Relaxed surfaces of MnGe2S4 (R-3m)

Miller indices refer to the conventional cell with roughly a = 3.5 Å, c = 36.4 Å. A slab's termination, or an adsorbate's site, needn't be the most stable one. Unless it was free, the lattice is the bulk crystal's, which may come from another functional.

A (0001) slab (8 Ge, 4 Mn and 16 S atoms), relaxed in r2SCAN+rVV10:
28
Lattice="3.5595 0 0 0 12.1931 0 0 0 23.3696" pbc="T T F"
S 1.78 3.252 7.14
S 1.78 9.348 7.14
S 0 0.199 7.169
S 0 6.295 7.169
Ge 1.78 1.23 8.444
Ge 0 4.258 8.427
Ge 1.78 7.327 8.444
Ge 0 10.354 8.427
S 0 2.227 10.32
S 1.78 5.281 10.291
S 0 8.323 10.32
S 1.78 11.377 10.291
Mn 0 0.193 11.683
Mn 1.78 3.298 11.687
Mn 0 6.29 11.683
Mn 1.78 9.395 11.687
S 1.78 1.265 13.05
S 1.78 7.361 13.05
S 0 4.307 13.078
S 0 10.403 13.078
Ge 0 2.261 14.926
Ge 1.78 5.33 14.942
Ge 0 8.358 14.926
Ge 1.78 11.427 14.942
S 0 0.24 16.229
S 1.78 3.292 16.201
S 0 6.336 16.229
S 1.78 9.389 16.201
